Relaxed structures: NiIn with Au on 4 of 12 Ni sites and Zn on 6 of 12 In sites

The cell and atoms relaxed within their starting symmetry. The learned potential PET-MAD chose the sites of any additives.

The crystal (Au4In6Ni8Zn6), relaxed in r2SCAN:
{"group": "C2/m", "cell": {"a": 10.485, "b": 8.305, "c": 10.488, "beta": 117.37}, "sites": [["Au", "4g", 0, 0.2489, 0], ["Au", "4h", 0, 0.272, 0.5], ["In", "4i", 0.0998, 0, 0.3916], ["In", "8j", 0.2493, 0.2566, 0.2489], ["Ni", "4e", 0.25, 0.25, 0], ["Ni", "4f", 0.25, 0.25, 0.5], ["Ni", "8j", 0.0049, 0.2553, 0.7554], ["Zn", "4i", 0.1035, 0.5, 0.3847], ["Zn", "4i", 0.1098, 0.5, 0.8977], ["Zn", "4i", 0.1112, 0, 0.9026]]}
